Relaxed point defects in Bi2W3Te2O16 (C2/c)

Each is one defect in a periodic cell, named by the atoms that it adds and removes. Nearby atoms may have rearranged, and its site needn't be the most stable one. Unless it was free, the lattice is the bulk crystal's, which may come from another functional.

Ta in place of one Te atom (Bi8O64TaTe7W12, charge +1), loosely relaxed in r2SCAN:
92
Lattice="-10.7284 2.7849 0.0212 0 -11.1396 0 3.4697 -2.7849 10.7069" pbc="T T T"
O -4.291 -4.924 0.104
O -4.27 0.619 0.111
O -6.74 -6.298 0.396
W -3.019 -6.337 0.352
W -2.987 -0.84 0.372
O -6.719 -0.7 0.357
O -8.77 -7.998 1.137
O -8.689 -2.441 1.102
O -1.95 -10.233 1.238
O -1.825 -7.435 1.295
O -1.936 -4.706 1.309
O -1.8 -1.92 1.305
Bi -5.869 -4.56 1.74
Te -9.812 -4.509 1.724
Te -9.851 1.089 1.741
Bi -5.88 0.966 1.757
O -4.111 -6.172 2.205
O -4.064 -0.634 2.204
O -8.191 0.587 2.432
O 0.073 -8.826 2.547
O -8.183 -5.083 2.451
W -1.861 -9.08 2.577
O 0.09 -3.268 2.59
O -3.762 -8.776 2.744
W -1.822 -3.572 2.666
O -3.737 -3.273 2.75
O -6.218 -7.773 3.03
O -6.176 -2.237 2.998
O 0.41 -11.792 3.224
O 0.478 -6.198 3.173
Bi -8.458 -7.351 3.705
Te -4.555 -7.23 3.697
Bi -8.469 -1.79 3.698
Te -4.511 -1.719 3.68
O -1.751 -10.257 3.882
O -1.787 -7.478 4.037
O -1.719 -4.723 4.001
O -1.855 -1.909 3.972
O -5.644 -5.24 4.313
O -5.632 0.293 4.276
W -0.782 -0.717 4.939
W -0.639 -6.366 4.978
O -7.591 -3.468 5.094
O -7.439 -8.999 5.213
O 0.51 -10.468 5.266
O 0.611 -4.873 5.253
O -7.91 -6.195 5.485
O -7.865 -0.571 5.458
O 0.397 -7.593 5.696
W -6.53 -10.387 5.77
W -6.62 -4.763 5.772
O 0.1 -1.941 5.834
O -2.065 -11.263 6.168
O -1.639 -5.89 6.409
O -5.005 -9.404 6.578
O -5.53 -6.481 6.687
O -5.419 -3.705 6.723
O -5.496 -0.928 6.695
Bi 1.155 -9.306 7.017
Te -2.697 -3.885 7.041
Ta -2.898 -9.621 7.081
Bi 1.185 -3.773 7.073
O -1.192 -9.007 7.41
O -7.712 -4.944 7.58
O -7.549 0.586 7.615
O -1.04 -3.435 7.786
O -3.486 -7.893 7.898
O -3.49 -2.341 7.976
O -7.253 -7.961 8.101
W -5.358 -7.576 8.068
O -7.317 -2.311 8.14
W -5.398 -2.04 8.076
O 0.935 -6.027 8.284
O 0.992 -11.758 8.373
O -3.165 -4.958 8.517
O -3.188 -10.539 8.616
Te 2.673 -12.246 9.034
Te 2.565 -6.611 9.004
Bi -1.424 -6.524 9.011
Bi -1.295 -12.149 9.095
O -5.36 -9.24 9.393
O -5.324 -6.415 9.381
O -5.424 -3.658 9.423
O -5.311 -0.872 9.405
O 1.41 -8.658 9.609
O 1.462 -3.186 9.633
W -4.261 -10.36 10.429
O -0.531 -10.42 10.363
O -0.532 -4.892 10.4
W -4.244 -4.752 10.371
O -2.996 -6.212 10.607
O -2.983 -11.783 10.676

Ta in place of one Te atom (Bi8O64TaTe7W12, charge -1, atomic moments summing to 1.9 μB), loosely relaxed in r2SCAN:
92
Lattice="-10.7284 2.7849 0.0212 0 -11.1396 0 3.4697 -2.7849 10.7069" pbc="T T T"
O -4.296 -4.938 0.068
O -4.267 0.633 0.136
O -6.76 -6.255 0.375
W -2.945 -6.263 0.394
W -3.001 -0.856 0.372
O -6.713 -0.701 0.352
O -8.776 -7.968 1.121
O -8.692 -2.45 1.077
O -1.935 -10.211 1.236
O -1.794 -7.43 1.328
O -1.99 -4.702 1.33
O -1.801 -1.914 1.324
Te -9.803 -4.516 1.727
Bi -5.814 -4.513 1.74
Te -9.889 1.007 1.743
Bi -5.853 0.974 1.802
O -4.117 -6.174 2.218
O -4.078 -0.633 2.214
O -8.205 0.537 2.439
O -8.176 -5.052 2.473
W -1.848 -9.083 2.59
O 0.088 -8.835 2.567
O 0.077 -3.314 2.585
O -3.755 -8.79 2.749
W -1.939 -3.52 2.743
O -3.818 -3.269 2.709
O -6.197 -7.794 3.027
O -6.233 -2.223 2.969
O 0.431 -6.198 3.143
O 0.428 -11.813 3.205
Bi -8.462 -7.354 3.721
Te -4.545 -7.234 3.707
Bi -8.49 -1.745 3.654
Te -4.628 -1.619 3.739
O -1.724 -10.297 3.872
O -1.814 -7.498 4.045
O -1.761 -4.751 4.016
O -1.886 -1.988 3.993
O -5.554 0.157 4.23
O -5.641 -5.24 4.312
W -0.712 -0.738 4.898
W -0.657 -6.346 4.953
O -7.583 -3.464 5.103
O -7.377 -9.005 5.18
O 0.587 -4.875 5.239
O 0.571 -10.448 5.271
O -7.912 -0.591 5.431
O -7.913 -6.184 5.485
O 0.396 -7.581 5.648
W -6.544 -10.4 5.817
W -6.623 -4.765 5.775
O 0.141 -1.959 5.814
O -2.054 -11.18 6.186
O -1.646 -5.906 6.41
O -4.817 -9.382 6.483
O -5.505 -6.493 6.671
O -5.42 -3.701 6.727
O -5.521 -0.915 6.72
Bi 1.082 -9.255 7.008
Te -2.702 -3.852 7.044
Ta -2.893 -9.672 7.07
Bi 1.206 -3.768 7.051
O -1.204 -8.87 7.455
O -7.687 -4.955 7.588
O -7.602 0.573 7.596
O -1.051 -3.401 7.774
O -3.459 -7.865 7.986
O -3.51 -2.326 7.971
O -7.231 -7.989 8.069
W -5.32 -7.579 8.062
W -5.422 -2.05 8.094
O -7.336 -2.326 8.151
O 0.916 -6.127 8.28
O 1.001 -11.749 8.393
O -3.18 -4.956 8.498
O -3.193 -10.555 8.623
Bi -1.497 -6.664 8.894
Te 2.691 -12.236 9.035
Te 2.546 -6.653 9.024
Bi -1.255 -12.061 9.161
O -5.378 -9.262 9.346
O -5.338 -6.416 9.373
O -5.423 -3.659 9.422
O -5.32 -0.886 9.423
O 1.486 -8.642 9.622
O 1.46 -3.192 9.64
O -0.466 -10.379 10.401
W -4.255 -10.346 10.427
O -0.531 -4.897 10.404
W -4.226 -4.757 10.359
O -2.998 -6.219 10.584
O -2.972 -11.749 10.713

Ta in place of one Te atom (Bi8O64TaTe7W12, atomic moments summing to 0.9 μB), loosely relaxed in r2SCAN:
92
Lattice="-10.7284 2.7849 0.0212 0 -11.1396 0 3.4697 -2.7849 10.7069" pbc="T T T"
O -4.301 -4.933 0.08
O -4.258 0.624 0.121
O -6.692 -0.7 0.342
O -6.746 -6.284 0.4
W -2.954 -6.264 0.377
W -2.988 -0.862 0.362
O -8.765 -7.999 1.125
O -8.67 -2.421 1.108
O -1.933 -10.219 1.215
O -1.791 -7.423 1.31
O -1.984 -4.708 1.338
O -1.799 -1.928 1.303
Bi -5.844 -4.552 1.73
Te -9.802 -4.503 1.729
Te -9.861 1.031 1.744
Bi -5.861 0.97 1.762
O -4.124 -6.181 2.207
O -4.057 -0.637 2.209
O -8.187 0.545 2.437
O 0.092 -8.828 2.547
O -8.177 -5.065 2.463
W -1.847 -9.081 2.561
O 0.103 -3.305 2.6
O -3.748 -8.789 2.741
W -1.869 -3.534 2.739
O -3.809 -3.29 2.714
O -6.208 -7.805 3.033
O -6.21 -2.203 2.979
O 0.43 -11.806 3.205
O 0.469 -6.194 3.168
Bi -8.472 -7.348 3.715
Te -4.554 -7.24 3.695
Bi -8.489 -1.765 3.675
Te -4.538 -1.725 3.674
O -1.717 -10.283 3.848
O -1.79 -7.496 4.041
O -1.721 -4.747 4.025
O -1.906 -1.969 3.965
O -5.645 -5.25 4.314
O -5.612 0.276 4.273
W -0.738 -0.725 4.903
W -0.648 -6.362 4.968
O -7.573 -3.459 5.098
O -7.393 -8.997 5.224
O 0.558 -10.451 5.272
O 0.607 -4.879 5.267
O -7.857 -0.558 5.446
O -7.913 -6.186 5.488
O 0.4 -7.592 5.675
W -6.512 -10.402 5.777
W -6.62 -4.764 5.776
O 0.102 -1.966 5.806
O -2.078 -11.17 6.163
O -1.647 -5.915 6.411
O -4.944 -9.427 6.562
O -5.523 -6.484 6.692
O -5.407 -3.712 6.725
O -5.486 -0.945 6.683
Bi 1.114 -9.277 7.018
Te -2.697 -3.878 7.039
Ta -2.889 -9.663 7.085
Bi 1.168 -3.772 7.083
O -1.208 -8.907 7.462
O -7.703 -4.937 7.581
O -7.501 0.582 7.616
O -1.03 -3.457 7.776
O -3.493 -7.88 7.936
O -3.481 -2.341 7.97
O -7.242 -7.965 8.105
W -5.346 -7.559 8.089
O -7.307 -2.314 8.14
W -5.396 -2.046 8.077
O 0.928 -6.034 8.264
O 1.011 -11.785 8.367
O -3.174 -4.966 8.501
O -3.182 -10.55 8.631
Bi -1.473 -6.614 8.936
Te 2.696 -12.257 9.026
Te 2.55 -6.616 9.005
Bi -1.248 -12.071 9.15
O -5.368 -9.235 9.394
O -5.349 -6.392 9.397
O -5.409 -3.648 9.426
O -5.298 -0.867 9.395
O 1.456 -8.607 9.606
O 1.466 -3.205 9.625
W -4.253 -10.354 10.429
O -0.462 -10.385 10.382
O -0.534 -4.903 10.4
W -4.228 -4.748 10.369
O -3.004 -6.222 10.586
O -2.964 -11.764 10.699

Ta in place of one Te atom (Bi8O64TaTe7W12, charge +1), loosely relaxed in HSE06:
92
Lattice="-10.7284 2.7849 0.0212 0 -11.1396 0 3.4697 -2.7849 10.7069" pbc="T T T"
O -4.302 -4.924 0.101
O -4.279 0.618 0.112
O -6.743 -6.306 0.399
W -3.017 -6.328 0.359
W -2.986 -0.832 0.376
O -6.727 -0.711 0.352
O -8.765 -8.015 1.109
O -8.689 -2.453 1.08
O -1.972 -10.22 1.255
O -1.838 -7.421 1.307
O -1.956 -4.693 1.319
O -1.811 -1.905 1.314
Bi -5.895 -4.589 1.714
Te -9.821 -4.495 1.737
Bi -5.909 0.939 1.723
Te -9.863 1.098 1.748
O -4.124 -6.173 2.196
O -4.076 -0.637 2.192
O -8.191 -5.074 2.427
O -8.2 0.595 2.407
O 0.056 -8.808 2.525
W -1.862 -9.069 2.581
O 0.074 -3.253 2.571
W -1.823 -3.561 2.665
O -3.749 -8.761 2.768
O -3.724 -3.258 2.772
O -6.171 -2.233 3.019
O -6.208 -7.763 3.057
O 0.416 -11.793 3.232
O 0.483 -6.196 3.187
Bi -8.421 -7.376 3.731
Te -4.544 -7.222 3.691
Bi -8.443 -1.811 3.73
Te -4.508 -1.712 3.669
O -1.73 -10.238 3.885
O -1.787 -7.455 4.033
O -1.701 -4.702 3.998
O -1.844 -1.888 3.974
O -5.641 -5.255 4.336
O -5.637 0.272 4.292
W -0.777 -0.708 4.926
W -0.644 -6.355 4.972
O -7.579 -3.477 5.091
O -7.423 -9.011 5.208
O 0.525 -10.474 5.271
O 0.622 -4.873 5.262
O -7.926 -6.192 5.477
O -7.882 -0.571 5.457
O 0.383 -7.582 5.692
W -6.53 -10.399 5.772
W -6.62 -4.771 5.776
O 0.081 -1.918 5.841
O -2.073 -11.242 6.144
O -1.643 -5.878 6.389
O -5.002 -9.436 6.577
O -5.547 -6.496 6.694
O -5.424 -3.723 6.723
O -5.511 -0.947 6.694
Bi 1.122 -9.276 6.987
Te -2.713 -3.9 7.047
Ta -2.901 -9.638 7.098
Bi 1.155 -3.75 7.054
O -1.213 -9.017 7.378
O -7.72 -4.941 7.564
O -7.545 0.588 7.6
O -1.051 -3.446 7.754
O -3.497 -7.908 7.874
O -3.502 -2.359 7.951
O -7.236 -7.979 8.12
W -5.351 -7.583 8.068
W -5.396 -2.049 8.073
O -7.301 -2.326 8.159
O 0.943 -6.03 8.303
O 1.001 -11.769 8.402
O -3.158 -4.96 8.53
O -3.17 -10.541 8.625
Te 2.686 -12.26 9.022
Te 2.572 -6.619 8.99
Bi -1.4 -6.491 9.042
Bi -1.264 -12.122 9.125
O -5.349 -9.253 9.388
O -5.3 -6.431 9.378
O -5.416 -3.673 9.415
O -5.286 -0.886 9.392
O 1.41 -8.647 9.635
O 1.465 -3.173 9.659
W -4.256 -10.365 10.422
O -0.524 -10.408 10.37
O -0.529 -4.879 10.402
W -4.249 -4.76 10.366
O -2.984 -6.21 10.614
O -2.969 -11.78 10.681

Ta in place of one Te atom (Bi8O64TaTe7W12, atomic moments summing to 1 μB), loosely relaxed in HSE06:
92
Lattice="-10.7284 2.7849 0.0212 0 -11.1396 0 3.4697 -2.7849 10.7069" pbc="T T T"
O -4.318 -4.934 0.085
O -4.276 0.621 0.119
O -6.717 -0.709 0.338
O -6.758 -6.312 0.426
W -2.991 -6.288 0.38
W -2.988 -0.852 0.362
O -8.769 -8.05 1.1
O -8.696 -2.424 1.075
O -1.957 -10.205 1.22
O -1.817 -7.403 1.318
O -1.806 -1.909 1.293
O -1.997 -4.666 1.352
Bi -5.883 -4.567 1.717
Te -9.822 -4.467 1.728
Bi -5.891 0.933 1.732
Te -9.857 1.063 1.74
O -4.131 -6.183 2.194
O -4.064 -0.648 2.191
O -8.184 -5.008 2.418
O -8.197 0.558 2.41
O 0.082 -8.8 2.508
W -1.842 -9.072 2.559
O 0.06 -3.25 2.608
W -1.849 -3.531 2.733
O -3.791 -3.3 2.728
O -3.729 -8.774 2.763
O -6.178 -2.214 2.998
O -6.193 -7.807 3.063
O 0.434 -11.798 3.21
O 0.465 -6.182 3.181
Te -4.541 -7.24 3.684
Bi -8.423 -1.813 3.722
Te -4.481 -1.745 3.659
O -1.687 -10.26 3.84
Bi -8.457 -7.387 3.779
O -1.778 -7.474 4.035
O -1.718 -4.722 4.023
O -2 -1.95 3.953
O -5.646 -5.266 4.339
O -5.622 0.301 4.298
W -0.744 -0.725 4.872
W -0.647 -6.354 4.965
O -7.564 -3.469 5.097
O -7.416 -9 5.226
O 0.581 -10.445 5.283
O 0.628 -4.882 5.266
O -7.87 -0.563 5.445
O -7.93 -6.176 5.493
O 0.386 -7.579 5.684
W -6.515 -10.392 5.775
W -6.619 -4.778 5.784
O 0.078 -1.964 5.784
O -2.141 -11.161 6.129
O -1.643 -5.89 6.393
O -4.985 -9.432 6.595
O -5.541 -6.491 6.697
O -5.413 -3.721 6.723
O -5.51 -0.944 6.688
Bi 1.06 -9.271 7
Te -2.711 -3.893 7.041
Bi 1.148 -3.739 7.047
Ta -2.891 -9.686 7.083
O -1.227 -8.952 7.439
O -7.702 -4.934 7.575
O -7.535 0.582 7.601
O -1.049 -3.449 7.75
O -3.5 -7.894 7.904
O -3.497 -2.356 7.945
O -7.226 -7.987 8.12
W -5.334 -7.577 8.075
W -5.397 -2.052 8.064
O -7.301 -2.321 8.15
O 0.934 -6.041 8.291
O 1.007 -11.772 8.388
O -3.162 -4.962 8.518
O -3.169 -10.545 8.645
Te 2.691 -12.259 9.016
Te 2.563 -6.614 8.99
Bi -1.433 -6.546 9.001
Bi -1.255 -12.089 9.149
O -5.354 -9.254 9.404
O -5.313 -6.421 9.388
O -5.414 -3.668 9.409
O -5.278 -0.892 9.386
O 1.456 -3.184 9.641
O 1.449 -8.61 9.663
W -4.253 -10.368 10.425
O -0.478 -10.387 10.373
O -0.536 -4.889 10.392
W -4.246 -4.755 10.358
O -2.996 -6.215 10.603
O -2.953 -11.777 10.7

Ta in place of one Te atom (Bi8O64TaTe7W12, charge -1, atomic moments summing to 1.9 μB), loosely relaxed in HSE06:
92
Lattice="-10.7284 2.7849 0.0212 0 -11.1396 0 3.4697 -2.7849 10.7069" pbc="T T T"
O -4.304 -4.939 0.071
O -4.28 0.631 0.135
O -6.761 -6.265 0.385
W -2.943 -6.256 0.403
W -3.008 -0.851 0.368
O -6.72 -0.712 0.352
O -8.763 -7.99 1.094
O -8.691 -2.455 1.058
O -1.96 -10.194 1.238
O -1.8 -7.407 1.335
O -1.999 -4.674 1.338
O -1.818 -1.899 1.324
Te -9.811 -4.501 1.738
Bi -5.836 -4.539 1.721
Bi -5.882 0.945 1.767
Te -9.903 1.011 1.758
O -4.123 -6.174 2.207
O -4.098 -0.642 2.197
O -8.183 -5.039 2.449
O -8.222 0.528 2.418
O 0.077 -8.817 2.541
W -1.846 -9.074 2.585
O 0.046 -3.296 2.576
W -1.952 -3.505 2.749
O -3.812 -3.271 2.72
O -3.738 -8.774 2.764
O -6.185 -7.79 3.048
O -6.231 -2.229 2.989
O 0.436 -11.816 3.22
O 0.433 -6.193 3.156
Te -4.536 -7.233 3.695
Bi -8.464 -1.771 3.678
Te -4.628 -1.607 3.729
Bi -8.432 -7.377 3.763
O -1.694 -10.28 3.857
O -1.807 -7.479 4.037
O -1.767 -4.733 4.014
O -1.915 -1.987 3.983
O -5.542 0.136 4.235
O -5.637 -5.26 4.336
W -0.665 -6.333 4.946
W -0.708 -0.733 4.892
O -7.569 -3.475 5.101
O -7.363 -9.018 5.173
O 0.591 -4.87 5.238
O 0.589 -10.433 5.281
O -7.92 -0.593 5.423
O -7.919 -6.18 5.486
O 0.386 -7.561 5.641
W -6.537 -10.411 5.812
W -6.62 -4.773 5.779
O 0.139 -1.946 5.817
O -2.076 -11.161 6.168
O -1.653 -5.9 6.388
O -4.817 -9.398 6.496
O -5.508 -6.505 6.688
O -5.421 -3.715 6.728
O -5.536 -0.936 6.72
Bi 1.04 -9.22 6.985
Bi 1.173 -3.732 7.013
Ta -2.896 -9.685 7.071
Te -2.719 -3.868 7.05
O -1.22 -8.877 7.441
O -7.684 -4.954 7.579
O -7.604 0.574 7.58
O -1.064 -3.409 7.74
O -3.461 -7.879 7.985
O -3.523 -2.347 7.952
O -7.207 -8.006 8.086
W -5.308 -7.589 8.071
W -5.421 -2.06 8.092
O -7.321 -2.339 8.171
O 0.918 -6.142 8.3
O 1.015 -11.748 8.42
O -3.168 -4.958 8.514
O -3.172 -10.55 8.632
Bi -1.479 -6.637 8.929
Te 2.706 -12.247 9.017
Te 2.554 -6.659 9.008
Bi -1.232 -12.039 9.185
O -5.365 -9.274 9.355
O -5.319 -6.429 9.377
O -5.411 -3.671 9.416
O -5.293 -0.901 9.41
O 1.496 -8.634 9.661
O 1.451 -3.177 9.657
W -4.245 -10.35 10.424
O -0.454 -10.367 10.408
O -0.532 -4.885 10.391
W -4.23 -4.764 10.357
O -2.988 -6.218 10.591
O -2.953 -11.746 10.716
